Relaxed crystal structures

Ti3Mn2Rh (P-3m1), relaxed in r2SCAN:
{"group": "P-3m1", "cell": {"a": 4.257, "c": 5.23}, "sites": [["Rh", "1a", 0, 0, 0], ["Ti", "1b", 0, 0, 0.5], ["Mn", "2d", "1/3", "2/3", 0.3381], ["Ti", "2d", "1/3", "2/3", 0.8229]]}

YMnB (Cmcm), relaxed in r2SCAN:
{"group": "Cmcm", "cell": {"a": 3.107, "b": 19.719, "c": 3.079}, "sites": [["Y", "4c", 0, 0.1687, 0.25], ["Mn", "4c", 0, 0.4426, 0.25], ["B", "4c", 0, 0.0242, 0.25]]}
